Relaxed crystal structures

Cs3AsO4 (I-43m), relaxed in r2SCAN:
{"group": "I-43m", "cell": {"a": 7.324}, "sites": [["Cs", "6b", 0, 0.5, 0.5], ["As", "2a", 0, 0, 0], ["O", "8c", 0.1348, 0.1348, 0.1348]]}

Cs3SbO4 (I-43m), relaxed in r2SCAN:
{"group": "I-43m", "cell": {"a": 7.446}, "sites": [["Cs", "6b", 0, 0.5, 0.5], ["Sb", "2a", 0, 0, 0], ["O", "8c", 0.1472, 0.1472, 0.1472]]}

Tl3AsO4 (I-43m), relaxed in r2SCAN:
{"group": "I-43m", "cell": {"a": 6.779}, "sites": [["Tl", "6b", 0, 0.5, 0.5], ["As", "2a", 0, 0, 0], ["O", "8c", 0.1453, 0.1453, 0.1453]]}

Tl3AsO4 (P-43m), relaxed in r2SCAN:
{"group": "P-43m", "cell": {"a": 5.519}, "sites": [["Tl", "3c", 0, 0.5, 0.5], ["As", "1a", 0, 0, 0], ["O", "4e", 0.1782, 0.1782, 0.1782]]}

Cs3SbO4 (P-43m), relaxed in r2SCAN:
{"group": "P-43m", "cell": {"a": 6.061}, "sites": [["Cs", "3c", 0, 0.5, 0.5], ["Sb", "1a", 0, 0, 0], ["O", "4e", 0.1803, 0.1803, 0.1803]]}

Cs3IO4 (I-43m), relaxed in r2SCAN:
{"group": "I-43m", "cell": {"a": 7.515}, "sites": [["Cs", "6b", 0, 0.5, 0.5], ["I", "2a", 0, 0, 0], ["O", "8c", 0.1519, 0.1519, 0.1519]]}

Cs3NO4 (P-43m), relaxed in r2SCAN:
{"group": "P-43m", "cell": {"a": 5.616}, "sites": [["Cs", "3c", 0, 0.5, 0.5], ["N", "1a", 0, 0, 0], ["O", "4e", 0.1428, 0.1428, 0.1428]]}
